Relaxed surfaces of Ba3Hg3Bi4 (I-43d)

Miller indices refer to the conventional cell with roughly a = 11.2 Å. A slab's termination, or an adsorbate's site, needn't be the most stable one. Unless it was free, the lattice is the bulk crystal's, which may come from another functional.

A (211) slab (18 Ba, 24 Bi and 18 Hg atoms), relaxed in r2SCAN+rVV10 with the first 20 atoms held:
60
Lattice="9.5345 0 0 0 15.5697 0 0 0 28.3511" pbc="T T F"
Bi 2.646 9.089 12.395
Bi 7.413 14.266 12.395
Ba 8.74 10.704 12.586
Ba 3.973 12.65 12.586
Ba 5.562 1.946 13.147
Ba 0.795 5.839 13.147
Hg 5.562 9.731 13.147
Hg 0.795 13.624 13.147
Hg 2.384 2.919 13.709
Hg 7.151 4.866 13.709
Bi 9.002 2.589 14.642
Bi 4.235 5.196 14.642
Bi 2.646 0 14.653
Bi 7.413 7.785 14.653
Hg 0.795 8.758 14.833
Hg 5.562 14.597 14.833
Bi 1.597 11.677 15.395
Bi 6.364 11.677 15.395
Ba 3.973 8.758 15.957
Ba 8.74 14.597 15.957
Bi 8.661 1.335 7.619
Bi 3.893 6.45 7.619
Hg 1.743 0.451 8.362
Ba 5.478 3.26 8.405
Ba 0.711 4.525 8.405
Hg 6.51 7.334 8.362
Ba 2.741 9.649 8.744
Ba 7.508 13.706 8.744
Hg 8.996 10.59 9.249
Hg 4.229 12.764 9.249
Bi 4.24 0.063 9.812
Bi 9.007 7.722 9.812
Bi 6.026 10.41 9.778
Bi 1.259 12.945 9.778
Hg 7.297 1.037 10.355
Hg 2.53 6.748 10.355
Bi 3.089 3.835 10.927
Bi 7.856 3.95 10.927
Ba 0.811 1.07 11.54
Ba 5.578 6.715 11.54
Bi 5.787 1.264 16.814
Bi 1.02 6.521 16.814
Ba 2.436 2.857 17.014
Ba 7.203 4.928 17.014
Hg 8.714 1.987 17.585
Hg 3.947 5.798 17.585
Ba 8.492 9.683 17.57
Ba 3.724 13.672 17.57
Bi 2.36 10.353 18.834
Bi 7.127 13.001 18.834
Hg 5.318 10.741 18.897
Hg 0.551 12.613 18.897
Bi 0.646 0 19.406
Bi 5.413 7.785 19.406
Bi 9.348 3.64 20.045
Bi 4.581 4.145 20.045
Hg 2.851 1.792 20.122
Hg 7.618 5.993 20.122
Ba 6.725 1.154 20.19
Ba 1.958 6.631 20.19

A (321) slab (24 Ba, 32 Bi and 24 Hg atoms), relaxed in r2SCAN+rVV10 with the first 34 atoms held:
80
Lattice="9.5345 0 0 -3.1782 23.7832 0 0 0 27.2091" pbc="T T F"
Bi 5.824 7.368 11.453
Hg 5.562 1.062 11.578
Ba 3.973 4.035 11.578
Hg 0.795 2.973 11.946
Ba 2.384 8.919 11.946
Ba 3.973 14.864 11.946
Bi 1.597 17.837 11.946
Bi 6.364 17.837 11.946
Hg 5.562 20.81 11.946
Bi 2.646 21.8 11.953
Hg -0.795 7.857 12.314
Ba 7.151 10.83 12.314
Bi 2.646 0.561 12.431
Bi 1.057 12.452 12.431
Bi 7.413 3.121 12.924
Hg 3.973 11.679 13.049
Ba -0.795 20.598 13.049
Bi 1.057 5.661 13.424
Hg 3.973 6.583 13.785
Ba -0.795 15.502 13.785
Bi 5.824 22.658 14.395
Hg 5.562 16.351 14.52
Ba 3.973 19.324 14.52
Ba 5.562 0.425 14.888
Ba 7.151 6.37 14.888
Bi 0.008 9.343 14.888
Bi 4.775 9.343 14.888
Hg -0.795 12.316 14.888
Bi 5.824 13.306 14.895
Hg 0.795 18.262 14.888
Ba 0.795 2.336 15.256
Hg -0.795 23.146 15.256
Bi 4.235 3.958 15.374
Bi 2.646 15.85 15.374
Hg 9.4 0.774 7.595
Hg 2.118 9.124 7.612
Ba 5.404 8.421 8.299
Bi 2.409 15.763 8.26
Hg 4.792 4.4 8.357
Bi 6.437 2.127 8.816
Bi 2.54 6.122 8.755
Ba 1.178 12.32 8.757
Hg 4.898 14.427 8.785
Bi 1.543 3.213 8.949
Hg 7.281 11.394 9.103
Ba 0.265 23.742 9.055
Bi -0.6 8.949 9.238
Ba -0.939 17.435 9.224
Bi -2.129 20.943 9.377
Ba 4.007 18.852 9.577
Bi 4.359 11.485 9.923
Ba 8.375 5.17 10.05
Hg 0.769 20.28 10.126
Bi 7.499 14.108 10.182
Hg 0.882 15.045 10.77
Ba 8.792 0.163 10.945
Ba 2.459 12.149 15.913
Hg 7.148 3.184 15.954
Bi 7.02 18.304 16.326
Bi 0.852 20.857 16.44
Ba 2.196 6.708 16.697
Hg 3.667 21.735 17.135
Ba 6.828 10.827 17.426
Bi -0.822 14.135 17.351
Ba 5.343 15.35 17.837
Ba -2.469 21.652 17.785
Bi 3.262 0.58 17.895
Bi 7.34 0.816 18.036
Bi 8.846 4.445 18.029
Bi 0.617 9.68 17.989
Bi 5.428 7.393 18.092
Ba 0.902 17.354 18.085
Hg 8.366 7.36 18.203
Bi 4.674 19.043 18.227
Hg 3.634 9.686 18.28
Hg 0.591 1.444 18.435
Ba 5.3 3.758 18.711
Hg 1.411 13.281 18.867
Bi 3.961 12.306 19.509
Hg -1.926 18.535 19.753

A (110) slab (12 Ba, 16 Bi and 12 Hg atoms), relaxed in r2SCAN+rVV10:
40
Lattice="9.5345 0 0 -3.1782 8.9892 0 0 0 31.3697" pbc="T T F"
Bi 2.189 0.925 8.245
Hg 5.729 1.397 8.18
Hg 2.097 6.718 8.87
Ba 5.488 6.102 9.177
Bi 3.023 3.51 9.394
Ba -0.822 2.402 9.883
Bi -0.669 6.015 10.468
Hg -2.262 8.638 10.675
Ba 4.248 0.238 11.093
Bi 5.514 3.582 11.578
Bi 4.362 8.241 11.728
Ba 2.329 5.21 12.572
Hg -0.813 4.069 12.779
Bi 0.989 1.558 13.115
Hg 3.79 2.393 13.742
Ba 7.09 6.88 13.702
Bi 0.968 8.357 14.494
Ba 7.05 1.756 14.66
Hg 3.858 7.337 14.663
Bi -0.118 4.57 15.693
Bi 4.649 4.57 15.677
Ba 2.283 1.756 16.71
Hg -0.909 7.337 16.707
Bi 5.735 8.357 16.876
Hg 8.557 2.393 17.628
Ba 2.323 6.88 17.668
Bi 5.756 1.558 18.255
Hg 3.955 4.069 18.591
Ba 7.096 5.21 18.798
Bi -0.405 8.241 19.641
Bi 0.747 3.582 19.792
Ba 9.016 0.238 20.277
Hg 2.505 8.638 20.695
Bi 4.098 6.015 20.902
Ba 3.946 2.402 21.487
Bi 7.79 3.51 21.975
Ba 0.721 6.102 22.193
Hg 6.864 6.718 22.5
Bi 6.956 0.925 23.125
Hg 0.962 1.397 23.189

A (110) slab (18 Ba, 24 Bi and 18 Hg atoms), relaxed in r2SCAN+rVV10:
60
Lattice="9.5345 0 0 -3.1782 8.9892 0 0 0 39.1546" pbc="T T F"
Bi 2.227 0.895 8.24
Hg 5.756 1.423 8.175
Hg 2.135 6.671 8.885
Ba 5.528 6.065 9.175
Bi 3.051 3.48 9.407
Ba -0.78 2.367 9.879
Bi -0.631 5.978 10.473
Hg -2.22 8.599 10.668
Ba 4.291 0.206 11.083
Bi 5.549 3.546 11.57
Bi 4.406 8.214 11.726
Ba 2.382 5.194 12.597
Hg -0.758 4.032 12.781
Bi 1.024 1.512 13.105
Hg 3.829 2.365 13.728
Ba 7.115 6.836 13.699
Bi 1 8.308 14.48
Ba 7.086 1.733 14.657
Hg 3.92 7.349 14.695
Bi 4.697 4.544 15.688
Bi -0.079 4.554 15.696
Ba 2.309 1.738 16.655
Hg -0.893 7.321 16.696
Bi 5.755 8.317 16.97
Hg 8.658 2.311 17.612
Ba 2.327 6.807 17.627
Bi 5.752 1.563 18.265
Hg 3.883 3.993 18.609
Ba 7.056 5.107 18.628
Bi 0.971 3.813 19.566
Bi -0.618 8.308 19.588
Ba 8.645 0.612 20.527
Hg 2.294 8.487 20.545
Bi 4.163 6.058 20.89
Ba 3.916 2.312 21.528
Hg 7.069 6.806 21.542
Bi 7.344 3.823 22.185
Hg 0.697 2.827 22.459
Ba 0.72 6.232 22.499
Bi 6.286 0.049 23.467
Bi 1.51 0.059 23.458
Hg 5.509 2.855 24.46
Ba 5.497 6.227 24.498
Bi 2.589 3.813 24.674
Hg 2.24 6.859 25.427
Ba 8.704 2.341 25.456
Bi -0.565 6.007 26.05
Hg -2.347 8.526 26.374
Ba 3.971 0.699 26.557
Bi 5.995 3.719 27.429
Bi 3.96 8.041 27.584
Ba 2.702 4.7 28.072
Hg -0.631 4.104 28.487
Bi 0.958 1.483 28.682
Ba -2.37 6.861 29.275
Bi 1.462 7.975 29.748
Ba 7.117 1.57 29.979
Hg 3.724 2.176 30.269
Bi 0.638 5.389 30.914
Hg 4.167 5.917 30.98

A (310) slab (36 Ba, 48 Bi and 36 Hg atoms), relaxed in r2SCAN+rVV10 with the first 46 atoms held:
120
Lattice="18.2571 0 0 6.639 20.9942 0 0 0 26.2445" pbc="T T F"
Hg 16.182 3.543 11.381
Hg 2.905 4.855 11.381
Hg 19.502 14.04 11.381
Hg 6.224 15.352 11.381
Bi 19.357 7.345 11.529
Bi 22.676 17.843 11.529
Ba 12.863 3.149 11.817
Hg 14.523 8.398 11.817
Ba 16.182 13.646 11.817
Hg 17.842 18.895 11.817
Bi 9.963 10.316 12.104
Bi 13.282 20.813 12.104
Hg 10.373 5.38 12.252
Hg 7.054 9.316 12.252
Hg 13.693 15.877 12.252
Hg 10.373 19.813 12.252
Ba 7.884 3.28 13.122
Ba 4.564 7.217 13.122
Ba 11.203 13.777 13.122
Ba 7.884 17.714 13.122
Bi 1.382 0.53 13.262
Bi 10.51 0.53 13.262
Bi 15.207 5.771 13.27
Bi 4.701 11.027 13.262
Bi 13.83 11.027 13.262
Bi 18.527 16.268 13.27
Ba 18.672 4.199 13.557
Hg 20.332 9.447 13.557
Ba 21.992 14.696 13.557
Hg 23.651 19.945 13.557
Bi 4.153 3.493 13.845
Bi 7.473 13.99 13.845
Bi 15.772 1.753 13.853
Bi 8.303 7.002 13.853
Bi 19.091 12.25 13.853
Bi 11.622 17.499 13.853
Ba 12.033 7.742 13.993
Ba 17.012 9.054 13.993
Ba 15.353 18.239 13.993
Ba 20.332 19.551 13.993
Hg 7.884 0.394 14.863
Hg 12.863 1.706 14.863
Hg 11.203 10.891 14.863
Hg 16.182 12.203 14.863
Bi 11.058 4.196 15.011
Bi 14.378 14.693 15.011
Hg 18.431 8.919 8.04
Hg 21.751 19.417 8.04
Hg 12.652 3.106 8.524
Bi 15.527 3.077 8.537
Ba 2.962 6.706 8.531
Hg 15.972 13.603 8.524
Bi 18.847 13.575 8.537
Ba 6.281 17.203 8.531
Hg 11.384 8.081 8.777
Hg 14.704 18.578 8.777
Bi 6.382 0.064 8.962
Hg 1.207 1.268 9.05
Bi 9.702 10.561 8.962
Hg 4.527 11.765 9.05
Hg 7.274 2.825 9.446
Hg 10.593 13.322 9.446
Bi 9.926 4.036 9.534
Bi 13.245 14.533 9.534
Bi 18.877 3.983 9.654
Ba 16.379 6.528 9.676
Bi 5.297 9.084 9.655
Bi 22.197 14.48 9.654
Ba 19.698 17.026 9.676
Bi 8.617 19.581 9.655
Ba 9.838 0.406 9.836
Ba 13.158 10.903 9.836
Ba 8.352 7.219 10.026
Ba 11.671 17.716 10.026
Bi 5.615 5.081 10.128
Bi 8.935 15.578 10.128
Bi 16.447 10.172 10.295
Bi 19.766 20.669 10.295
Ba 16.634 0.251 10.543
Ba 19.954 10.748 10.543
Bi 12.805 6.412 10.607
Bi 16.125 16.909 10.607
Ba 3.983 1.829 10.777
Ba 7.303 12.326 10.777
Hg 6.25 5.276 15.383
Hg 9.569 15.773 15.383
Ba 7.813 10.402 15.456
Ba 11.132 20.899 15.456
Hg 1.899 2.2 15.631
Bi 20.441 7.328 15.649
Hg 5.219 12.697 15.631
Bi 23.76 17.825 15.649
Ba 14.792 4.127 16.427
Ba 18.111 14.624 16.427
Ba 17.498 0.185 16.787
Bi 6.851 2.69 16.755
Bi 5.056 7.74 16.798
Ba 20.817 10.683 16.787
Bi 10.17 13.187 16.755
Bi 8.375 18.237 16.798
Hg 17.793 6.332 16.877
Hg 21.113 16.829 16.877
Ba 10.259 0.954 17.046
Ba 13.578 11.451 17.046
Ba 9.026 5.973 17.159
Bi 10.766 9.122 17.208
Ba 12.345 16.47 17.159
Bi 14.085 19.619 17.208
Bi 13.82 0.424 17.349
Hg 12.8 6.823 17.333
Bi 15.627 8.206 17.307
Bi 17.14 10.921 17.349
Hg 16.119 17.32 17.333
Bi 18.946 18.703 17.307
Ba 3.624 4.584 17.407
Ba 6.943 15.081 17.407
Bi 18.414 3.575 17.58
Bi 21.734 14.072 17.58
Hg 19.034 8.489 18.928
Hg 22.354 18.986 18.928

A (321) slab (24 Ba, 32 Bi and 24 Hg atoms), relaxed in r2SCAN+rVV10 with the first 34 atoms held:
80
Lattice="9.5345 0 0 -3.1782 23.7832 0 0 0 27.1946" pbc="T T F"
Bi 5.824 7.368 11.814
Hg 5.562 1.062 11.939
Ba 3.973 4.035 11.939
Hg 0.795 2.973 12.306
Ba 2.384 8.919 12.306
Ba 3.973 14.864 12.306
Bi 1.597 17.837 12.306
Bi 6.364 17.837 12.306
Hg 5.562 20.81 12.306
Bi 2.646 21.8 12.314
Hg -0.795 7.857 12.674
Ba 7.151 10.83 12.674
Bi 2.646 0.561 12.792
Bi 1.057 12.452 12.792
Bi 7.413 3.121 13.285
Hg 3.973 11.679 13.41
Ba -0.795 20.598 13.41
Bi 1.057 5.661 13.785
Hg 3.973 6.583 14.145
Ba -0.795 15.502 14.145
Bi 5.824 22.658 14.756
Hg 5.562 16.351 14.881
Ba 3.973 19.324 14.881
Ba 5.562 0.425 15.249
Ba 7.151 6.37 15.249
Bi 0.008 9.343 15.249
Bi 4.775 9.343 15.249
Hg -0.795 12.316 15.249
Hg 0.795 18.262 15.249
Bi 5.824 13.306 15.256
Ba 0.795 2.336 15.617
Hg -0.795 23.146 15.617
Bi 4.235 3.958 15.734
Bi 2.646 15.85 15.734
Bi 3.763 23.62 7.747
Hg 2.376 9.344 7.85
Hg 0.001 0.879 8.133
Ba 5.661 8.607 8.547
Hg 4.485 4.276 8.614
Bi 2.481 15.848 8.71
Ba 1.28 12.372 9.088
Hg 4.828 14.247 9.162
Bi 6.542 2.355 9.33
Bi 1.574 2.98 9.261
Ba 0.433 23.664 9.362
Hg 7.47 11.451 9.502
Bi 3.01 6.578 9.552
Bi -0.376 9.006 9.568
Ba -0.967 17.445 9.578
Bi -2.118 20.978 9.675
Ba 4.018 19.013 9.905
Bi 4.434 11.432 10.335
Ba 8.732 5.338 10.422
Hg 0.728 20.291 10.524
Bi 7.498 14.15 10.59
Hg 0.86 15.056 11.139
Ba 8.815 0.133 11.315
Hg 7.134 3.174 16.323
Ba 2.367 12.232 16.308
Bi -2.457 18.393 16.577
Bi 0.844 20.838 16.84
Ba 2.115 6.434 17.07
Hg 3.669 21.736 17.461
Ba 7.026 10.683 17.712
Bi -0.607 13.976 17.762
Hg 3.717 9.314 18.021
Ba -2.463 21.686 18.146
Ba 5.656 15.508 18.166
Bi 3.28 0.579 18.27
Bi 0.775 9.529 18.287
Bi 7.36 0.793 18.406
Bi 8.863 4.398 18.393
Ba 0.973 17.327 18.438
Hg 8.29 7.302 18.458
Bi 4.738 19.071 18.549
Hg 0.609 1.426 18.794
Ba 5.325 3.729 19.086
Hg 2.374 14.192 19.101
Bi 5.498 7.423 19.225
Hg -2.014 18.132 20.055

A (411) slab (24 Ba, 32 Bi and 24 Hg atoms), relaxed in r2SCAN+rVV10 with the first 30 atoms held:
80
Lattice="15.5697 0 0 -7.7849 16.5142 0 0 0 25.9657" pbc="T T F"
Bi 7.785 13.766 11.15
Ba 14.597 0.917 11.468
Hg -2.919 9.175 11.468
Bi 1.304 3.977 11.572
Bi -2.589 12.234 11.572
Bi 3.892 14.978 11.578
Ba -1.946 5.963 11.792
Hg 5.839 5.963 11.792
Ba 4.866 2.752 12.117
Hg 6.812 11.009 12.117
Bi 0 9.179 12.448
Hg 10.704 4.587 12.766
Ba 0.973 12.844 12.766
Bi 10.373 7.647 12.869
Bi 3.892 10.39 12.876
Bi -1.304 15.904 12.869
Hg 1.946 1.376 13.09
Ba 9.731 1.376 13.09
Hg 0.973 6.422 13.414
Ba -4.866 14.679 13.414
Bi 7.785 4.592 13.745
Hg 12.65 0 14.063
Ba 6.812 8.257 14.063
Bi 12.981 3.06 14.167
Bi 3.892 5.803 14.173
Bi 9.089 11.317 14.167
Hg -1.946 13.303 14.387
Ba 5.839 13.303 14.387
Hg 6.812 1.835 14.712
Ba -2.919 10.092 14.712
Hg 10.016 3.311 6.978
Ba 1.912 3.821 8.238
Bi 0.032 6.743 8.286
Ba 10.876 0.136 8.459
Hg -2.104 4.933 8.635
Hg 6.382 15.316 8.634
Hg 5.048 2.14 8.917
Bi 5.247 5.094 8.944
Bi 11.702 7.845 8.877
Ba -1.024 10.12 8.858
Bi 1.319 13.139 8.856
Hg 8.862 8.18 9.218
Ba -1.893 15.045 9.409
Bi 7.835 1.514 9.489
Ba 4.823 12.24 9.654
Bi 2.565 0.644 10
Ba 8.726 4.908 9.993
Hg -5.134 14.211 10.034
Bi 11.871 3.086 10.144
Bi 6.22 8.726 10.226
Hg 1.885 10.653 10.522
Ba 2.817 7.284 10.682
Ba 9.843 10.841 10.819
Hg 1.02 15.516 10.877
Bi 0.001 0.024 15.03
Ba 0.881 3.635 15.29
Bi 3.952 1.343 15.487
Bi -1.142 6.964 15.454
Ba 1.762 9.009 15.534
Hg 2.864 12.231 15.556
Hg 9.79 8.661 15.678
Ba 10.994 5.432 16
Bi 2.555 15.57 16.027
Hg -6.564 14.067 16.187
Bi -0.045 12.163 16.524
Bi 9.084 1.777 16.73
Bi -3.843 13.14 16.684
Ba -1.164 15.589 16.716
Ba 6.053 4.14 16.838
Bi 4.493 7.163 16.913
Ba 12.852 1.093 17.269
Hg 5.743 9.899 17.272
Hg -1.548 4.564 17.65
Bi 7.614 7.628 17.61
Hg -1.846 10.137 17.728
Hg 1.32 6.004 17.79
Ba 8.973 11.171 17.911
Bi 4.624 12.418 17.96
Bi 11.462 8.382 18.131
Bi 6.817 14.345 18.093

A (431) slab (30 Ba, 40 Bi and 30 Hg atoms), relaxed in r2SCAN+rVV10 with the first 43 atoms held:
100
Lattice="9.5345 0 0 3.1782 32.411 0 0 0 27.9451" pbc="T T F"
Bi 9.002 23.264 11.673
Ba 8.74 19.478 11.948
Ba 8.74 31.632 11.948
Ba 8.74 14.336 12.218
Hg 5.562 30.541 12.218
Bi 4.235 25.77 12.396
Ba 0.795 1.091 12.488
Ba 7.151 5.142 12.488
Bi 4.235 2.696 12.753
Bi 4.775 8.103 12.758
Bi 9.542 8.103 12.758
Hg 8.74 11.063 13.028
Hg 5.562 15.115 13.028
Bi 5.824 12.048 13.125
Bi 7.413 28.254 13.125
Hg 7.151 1.87 13.298
Ba 3.973 18.075 13.298
Bi 5.824 21.407 13.476
Hg 10.329 16.985 13.568
Hg 10.329 29.139 13.568
Bi 2.646 14.538 13.832
Ba 2.384 10.752 14.108
Ba 2.384 22.906 14.108
Ba 2.384 5.61 14.377
Hg 8.74 21.815 14.377
Bi 7.413 17.044 14.556
Ba 7.151 24.776 14.647
Ba 3.973 28.827 14.647
Bi 10.591 26.381 14.912
Bi 6.364 31.788 14.917
Bi 11.131 31.788 14.917
Hg 2.384 2.337 15.187
Hg 8.74 6.389 15.187
Bi 9.002 3.322 15.284
Bi 10.591 19.528 15.284
Ba 7.151 9.349 15.457
Hg 3.973 25.555 15.457
Bi 9.002 12.681 15.635
Hg 3.973 8.259 15.727
Hg 3.973 20.413 15.727
Bi 5.824 5.812 15.991
Ba 5.562 2.026 16.267
Ba 5.562 14.18 16.267
Bi 9.103 29.421 8.106
Ba 12.084 31.553 8.247
Hg 8.826 32.234 8.721
Bi 5.574 6.47 8.909
Hg 11.66 28.253 8.868
Ba 4.279 3.099 9.06
Bi 3.524 25.731 9.219
Bi 5.894 32.114 9.154
Hg 0.936 2.099 9.276
Hg 8.181 5.418 9.307
Ba 5.869 28.398 9.666
Bi 7.519 2.008 9.947
Hg 4.514 18.445 10.043
Ba 2.271 8.122 10.096
Ba 7.182 9.434 10.438
Ba 3.645 14.15 10.383
Ba 5.504 22.916 10.371
Hg 11.683 23.256 10.366
Bi 6.531 16.555 10.524
Bi 2.417 20.284 10.529
Bi 1.09 4.654 10.681
Hg 4.148 10.789 10.732
Bi 10.605 11.481 10.693
Bi 11.067 17.058 10.693
Hg 7.143 25.736 11.036
Hg 4.089 5.493 11.4
Ba 10.336 26.576 11.438
Bi 12.221 30.08 11.385
Ba 8.567 29.04 16.446
Hg 2.339 13.046 16.506
Bi 5.001 22.968 16.607
Bi 1.145 8.204 16.75
Ba 10.528 16.207 16.8
Ba 7.242 20.041 16.763
Bi 4.277 17.831 17.237
Bi 9.644 22.744 17.167
Ba 0.623 0.266 17.325
Bi 4.088 10.806 17.562
Hg 7.037 16.733 17.604
Bi 5.552 26.638 17.838
Bi 2.722 4.027 17.85
Hg 7.839 24.845 17.888
Bi 11.916 29.403 18.028
Hg 5.334 29.554 18.134
Ba 11.536 25.678 18.187
Bi 7.124 31.845 18.195
Hg 10.134 31.767 18.245
Ba 8.686 5.85 18.443
Hg 6.707 11.586 18.512
Bi 8.332 14.012 18.539
Hg 5.658 4.129 18.773
Ba 10.186 10.963 18.76
Ba 4.092 7.363 18.96
Hg 0.462 2.894 19.234
Bi 7.413 8.899 19.299
Bi 7.346 1.938 19.863
Hg 0.947 7.991 20.507

A (510) slab (30 Ba, 40 Bi and 30 Hg atoms), relaxed in r2SCAN+rVV10 with the first 38 atoms held:
100
Lattice="11.0095 0 0 -5.5047 28.0687 0 0 0 26.6063" pbc="T T F"
Ba 0 1.349 11.414
Ba 2.752 8.367 11.414
Ba -1.376 16.733 11.684
Hg 4.129 16.733 11.684
Ba 5.505 4.048 11.954
Ba 2.752 25.1 11.954
Bi 7.335 0.723 12.229
Bi -0.922 24.107 12.218
Hg 0 6.747 12.493
Hg 8.257 13.764 12.493
Bi 3.674 11.881 12.58
Bi -4.583 25.915 12.58
Ba -4.129 22.131 12.763
Hg 1.376 22.131 12.763
Bi 9.179 4.313 12.947
Bi 6.427 18.347 12.947
Hg 2.752 2.429 13.033
Hg 5.505 9.446 13.033
Bi 1.83 15.47 13.298
Bi -0.922 20.155 13.308
Ba 0 12.145 13.573
Ba 2.752 19.162 13.573
Ba -1.376 27.529 13.843
Hg 4.129 27.529 13.843
Ba 8.257 7.827 14.113
Ba 5.505 14.844 14.113
Bi 4.583 6.834 14.377
Bi 7.335 11.519 14.388
Bi 0.922 8.642 14.739
Hg 0 17.543 14.653
Bi 3.674 22.676 14.739
Hg -2.752 24.56 14.653
Ba 1.376 4.858 14.923
Hg 6.881 4.858 14.923
Bi 0.922 1.074 15.106
Bi -1.83 15.109 15.106
Hg 2.752 13.225 15.192
Hg 5.505 20.242 15.192
Hg 2.641 22.312 7.138
Bi 9.692 2.909 7.896
Bi 6.703 3.891 8.025
Bi -2.273 19.363 7.969
Hg 0.238 0.167 8.111
Hg 6.209 6.751 8.319
Hg -0.233 17.125 8.343
Ba 6.977 0.441 8.438
Bi 3.824 25.726 8.542
Bi 0.878 24.993 8.608
Bi 3.528 11.086 8.719
Hg 3.517 5.737 8.877
Bi -3.348 22.098 9.075
Hg 4.947 23.123 9.051
Ba 5.574 18.891 9.282
Ba -3.098 25.705 9.459
Ba 9.428 6.07 9.59
Ba 0.134 21.531 9.558
Ba 2.047 14.741 9.759
Hg 5.002 13.148 9.86
Bi 2.169 18.499 10.009
Bi -1.093 13.327 10.085
Bi 3.67 1.038 10.443
Hg 8.277 2.91 10.441
Hg 1.174 11.413 10.351
Ba 7.322 10.872 10.498
Bi 6.522 15.394 10.477
Hg -0.083 26.722 10.829
Hg -2.505 19.698 10.88
Bi 3.465 21.215 10.865
Bi 6.286 7.423 11.097
Bi -0.723 9.254 11.14
Bi 1.731 4.638 11.217
Bi 4.748 2.848 15.592
Ba 8.446 2.007 15.694
Ba 0.264 23.444 15.734
Bi 2.109 26.526 15.784
Hg -1.351 10.25 16.028
Ba 4.186 10.255 16.079
Ba -3.018 18.234 16.07
Ba 5.535 25.616 16.245
Bi -3.905 22.368 16.622
Hg 2.651 7.27 16.749
Hg 5.42 0.078 16.797
Bi 4.344 17.986 16.846
Ba 1.479 15.61 17.125
Bi 0.783 19.222 17.141
Bi 8.728 5.863 17.175
Hg -1.483 20.949 17.199
Bi 0.843 11.902 17.353
Hg 5.859 15.643 17.419
Bi -1.949 25.937 17.366
Ba 8.073 12.744 17.575
Bi 7.581 8.747 17.704
Hg -0.266 3.74 17.895
Ba 5.386 5.669 17.902
Bi 4.284 13.331 17.858
Ba 2.54 1.631 18.018
Ba 3.718 21.158 17.952
Hg 2.592 24.446 18.181
Ba 0 8.32 18.464
Bi 2.065 5.417 18.935
